Relaxed structures: C3Se2Cl4

One point defect at a time was put into C3Se2Cl4: C vacancy (next to 2 C); Cl vacancy (site 3 of 3). The perfect cell has 36 atoms. Its lattice was held, and the atoms relaxed.

C3Se2Cl4 (P21/m), relaxed in r2SCAN+D3(BJ):
{"group": "P2_1/m", "cell": {"a": 5.364, "b": 8.59, "c": 8.386, "beta": 91.67}, "sites": [["C", "2e", 0.1188, 0.25, 0.3244], ["C", "4f", 0.0209, 0.1105, 0.2655], ["Cl", "2e", 0.3363, 0.25, 0.904], ["Cl", "2e", 0.3548, 0.25, 0.4668], ["Cl", "4f", 0.1498, 0.5614, 0.3176], ["Se", "4f", 0.2474, 0.6139, 0.8791]]}

C3Se2Cl4 (P21/m), relaxed in rVV10:
{"group": "P2_1/m", "cell": {"a": 5.385, "b": 8.577, "c": 8.33, "beta": 91.13}, "sites": [["C", "2e", 0.1196, 0.25, 0.327], ["C", "4f", 0.0231, 0.109, 0.2685], ["Cl", "2e", 0.3342, 0.25, 0.9011], ["Cl", "2e", 0.3562, 0.25, 0.4716], ["Cl", "4f", 0.1574, 0.5638, 0.3199], ["Se", "4f", 0.2484, 0.6102, 0.8771]]}

C3Se2Cl4 (P21/m), relaxed in r2SCAN+rVV10:
{"group": "P2_1/m", "cell": {"a": 5.326, "b": 8.574, "c": 8.321, "beta": 91.21}, "sites": [["C", "2e", 0.1191, 0.25, 0.3252], ["C", "4f", 0.0212, 0.1102, 0.2661], ["Cl", "2e", 0.3347, 0.25, 0.9029], ["Cl", "2e", 0.3554, 0.25, 0.4686], ["Cl", "4f", 0.152, 0.5618, 0.318], ["Se", "4f", 0.2481, 0.6135, 0.8789]]}

A neutral C vacancy (next to 2 C) in C3Se2Cl4 (P21/m), 36-atom cell, spin-polarized, relaxed in r2SCAN+D3(BJ):
35
Lattice="-5.0469 0 -8.4273 5.6816 0 -8.3336 5.3642 -8.5898 0.0469" pbc="T T T"
C 5.822 -7.144 -14.901
Cl 6.913 -8.179 -14.168
Cl 1.417 -3.751 -14.057
Cl 2.553 -6.442 -12.864
Cl 3.959 -2.069 -12.3
C -0.2 -2.203 -11.128
C 5.164 -2.092 -11.081
Cl 4.852 -8.14 -10.949
Cl 4.852 -4.745 -10.949
C 0.347 -3.389 -10.644
C 0.241 -0.995 -10.596
C 5.605 -3.3 -10.55
Se 1.71 -3.341 -9.389
Se -3.654 -0.954 -9.435
Se 1.629 -1.014 -9.368
Se 6.994 -3.281 -9.321
Cl 2.203 -6.442 -9.109
Cl 7.142 -6.442 -9.127
Se -1.3 -5.212 -7.617
Se 9.429 -7.673 -7.523
Cl -1.483 -2.163 -7.545
Cl 3.881 -2.132 -7.498
Se 4.373 -7.612 -7.237
Se 4.373 -5.273 -7.237
C 0.14 -5.741 -6.567
C 5.801 -7.645 -6.055
C 5.801 -5.239 -6.055
Cl 1.231 -4.705 -5.834
Cl 1.099 -0.544 -5.676
C 6.327 -6.442 -5.582
Cl 3.641 -2.226 -3.919
Cl 2.082 -6.442 -3.231
Cl 4.76 -8.021 -2.697
Cl 4.76 -4.864 -2.697
C 0.03 -0.906 -2.264

A neutral C vacancy (next to 2 C) in C3Se2Cl4 (P21/m), 36-atom cell, spin-polarized, relaxed in rVV10:
35
Lattice="-5.1075 0 -8.3986 5.6613 0 -8.2523 5.3844 -8.5771 0.0732" pbc="T T T"
C 5.794 -7.132 -14.722
Cl 6.892 -8.194 -13.983
Cl 1.378 -3.722 -13.948
Cl 2.507 -6.433 -12.758
Cl 3.912 -2.097 -12.25
Cl 7.714 -6.433 -11.458
C -0.254 -2.19 -11.086
C 5.13 -2.099 -11.013
Cl 4.802 -8.097 -10.85
Cl 4.802 -4.769 -10.85
C 0.275 -3.396 -10.611
C 5.578 -3.308 -10.474
C 0.193 -0.98 -10.547
Se -3.72 -0.897 -9.416
Se 1.665 -3.392 -9.343
Se 1.603 -1.008 -9.303
Se 6.987 -3.281 -9.23
Cl 2.156 -6.433 -9.118
Cl 7.165 -6.433 -8.989
Se -1.299 -5.173 -7.565
Cl -1.527 -2.123 -7.483
Se 9.47 -7.693 -7.419
Cl 3.858 -2.165 -7.409
Se 4.331 -7.635 -7.154
Se 4.331 -5.23 -7.154
C 0.133 -5.733 -6.47
C 5.787 -7.648 -5.967
C 5.787 -5.218 -5.967
Cl 1.231 -4.672 -5.731
Cl 1.102 -0.566 -5.622
C 6.313 -6.433 -5.502
Cl 3.635 -2.191 -3.924
Cl 4.689 -8.001 -2.69
Cl 4.689 -4.865 -2.69
C -0.002 -0.893 -2.286

A neutral C vacancy (next to 2 C) in C3Se2Cl4 (P21/m), 36-atom cell, spin-polarized, relaxed in r2SCAN+rVV10:
35
Lattice="-5.0437 0 -8.3845 5.6071 0 -8.2489 5.3254 -8.574 0.0678" pbc="T T T"
C 5.707 -7.132 -14.763
Cl 6.795 -8.176 -14.037
Cl 1.363 -3.74 -13.937
Cl 2.49 -6.43 -12.741
Cl 3.882 -2.068 -12.204
C -0.24 -2.195 -11.05
C 5.086 -2.092 -10.982
Cl 4.77 -8.118 -10.856
Cl 4.77 -4.743 -10.856
C 0.304 -3.382 -10.564
C 5.527 -3.3 -10.454
C 0.202 -0.987 -10.522
Se -3.66 -0.952 -9.374
Se 1.665 -3.335 -9.307
Se 1.589 -1.006 -9.291
Se 6.915 -3.281 -9.223
Cl 2.14 -6.43 -9.032
Cl 7.047 -6.43 -9.045
Se -1.336 -5.201 -7.57
Cl -1.495 -2.155 -7.483
Se 9.315 -7.66 -7.434
Cl 3.83 -2.132 -7.415
Se 4.311 -7.602 -7.158
Se 4.311 -5.259 -7.158
C 0.1 -5.729 -6.515
C 5.739 -7.634 -5.977
C 5.739 -5.227 -5.977
Cl 1.188 -4.685 -5.788
Cl 1.081 -0.547 -5.621
C 6.264 -6.43 -5.504
Cl 3.6 -2.219 -3.887
Cl 2.066 -6.43 -3.232
Cl 4.706 -8.007 -2.658
Cl 4.706 -4.854 -2.658
C 0.022 -0.905 -2.247

A neutral Cl vacancy (site 3 of 3) in C3Se2Cl4 (P21/m), 36-atom cell, spin-polarized, relaxed in r2SCAN+D3(BJ):
35
Lattice="-5.0469 0 -8.4273 5.6816 0 -8.3336 5.3642 -8.5898 0.0469" pbc="T T T"
Se 4.41 -5.206 -15.756
Se 4.7 -7.591 -15.707
C 6.082 -7.44 -14.49
Cl 1.569 -0.235 -14.069
Cl 1.271 -3.777 -14.023
Cl 2.408 -6.443 -12.816
Cl 3.965 -2.165 -12.295
Cl 5.075 -8.092 -11.075
C -0.207 -2.178 -11.097
C 5.155 -2.165 -11.061
Cl 4.879 -4.831 -10.931
C 0.269 -3.379 -10.576
C 0.336 -0.983 -10.627
C 5.612 -3.37 -10.533
Se 1.659 -3.368 -9.356
Se -3.664 -1.01 -9.425
Se 1.731 -1.026 -9.395
Se 6.995 -3.36 -9.311
Cl 2.169 -6.647 -9.182
Cl 7.503 -6.643 -9.197
Cl -1.48 -2.395 -7.515
Cl 3.851 -2.372 -7.511
Se 4.397 -7.656 -7.345
Se 4.316 -5.314 -7.325
C 0.044 -5.113 -6.207
C 5.781 -7.669 -6.121
C 5.705 -5.267 -6.087
Cl 1.117 -0.556 -5.751
C 0.744 -6.162 -5.686
C 6.247 -6.46 -5.606
Cl 1.975 -5.916 -4.506
Cl 3.615 -2.171 -3.87
Cl 4.722 -8.084 -2.679
Cl 4.605 -4.854 -2.552
C 0 -0.97 -2.241

A neutral Cl vacancy (site 3 of 3) in C3Se2Cl4 (P21/m), 36-atom cell, spin-polarized, relaxed in rVV10:
35
Lattice="-5.1075 0 -8.3986 5.6613 0 -8.2523 5.3844 -8.5771 0.0732" pbc="T T T"
Se 4.416 -5.163 -15.543
C 6.036 -7.52 -14.339
Cl 1.503 -0.354 -13.969
Cl 1.289 -3.812 -13.899
Cl 2.328 -6.545 -12.665
Cl 3.879 -2.218 -12.26
Cl 4.982 -8.071 -11.018
C -0.24 -2.19 -11.038
C 5.091 -2.179 -11.019
Cl 4.862 -4.864 -10.882
C 0.277 -0.969 -10.588
C 0.253 -3.386 -10.497
C 5.585 -3.378 -10.49
Se -3.766 -0.936 -9.454
Se 1.67 -3.347 -9.266
Se 7.001 -3.336 -9.257
Se 1.695 -0.946 -9.349
Cl 2.123 -6.466 -9.127
Cl 7.481 -6.473 -9.081
Cl -1.556 -2.097 -7.542
Cl 3.908 -1.995 -7.407
Se 4.308 -7.685 -7.276
Se 9.707 -7.638 -7.164
Se 4.332 -5.292 -7.238
C 0.093 -5.151 -6.089
C 5.726 -7.726 -6.031
C 5.729 -5.303 -5.986
Cl 1.03 -0.647 -5.686
C 0.755 -6.251 -5.608
C 6.226 -6.523 -5.51
Cl 2.022 -6.054 -4.417
Cl 3.629 -2.223 -3.855
Cl 4.58 -8.069 -2.688
Cl 4.638 -4.879 -2.47
C -0.078 -0.957 -2.293

A neutral Cl vacancy (site 3 of 3) in C3Se2Cl4 (P21/m), 36-atom cell, spin-polarized, relaxed in r2SCAN+rVV10:
35
Lattice="-5.0437 0 -8.3845 5.6071 0 -8.2489 5.3254 -8.574 0.0678" pbc="T T T"
Se 4.592 -7.576 -15.573
Se 4.322 -5.191 -15.613
C 5.976 -7.437 -14.353
Cl 1.497 -0.254 -13.96
Cl 1.226 -3.769 -13.911
Cl 2.34 -6.44 -12.694
Cl 3.886 -2.177 -12.207
Cl 4.973 -8.079 -10.973
C -0.248 -2.18 -11.022
C 5.072 -2.17 -10.968
Cl 4.798 -4.833 -10.83
C 0.287 -0.983 -10.551
C 0.232 -3.379 -10.499
C 5.534 -3.372 -10.438
Se -3.678 -1.005 -9.374
Se 1.623 -3.361 -9.279
Se 1.682 -1.019 -9.32
Se 6.917 -3.354 -9.215
Cl 2.108 -6.595 -9.107
Cl 7.407 -6.595 -9.102
Cl -1.498 -2.349 -7.471
Cl 3.803 -2.323 -7.432
Se 4.326 -7.639 -7.273
Se 4.257 -5.298 -7.252
C 0.029 -5.107 -6.146
C 5.711 -7.659 -6.048
C 5.645 -5.256 -6.013
Cl 1.087 -0.562 -5.702
C 0.721 -6.164 -5.629
C 6.179 -6.452 -5.531
Cl 1.952 -5.932 -4.445
Cl 3.572 -2.18 -3.841
Cl 4.651 -8.074 -2.645
Cl 4.565 -4.855 -2.515
C -0.016 -0.972 -2.233
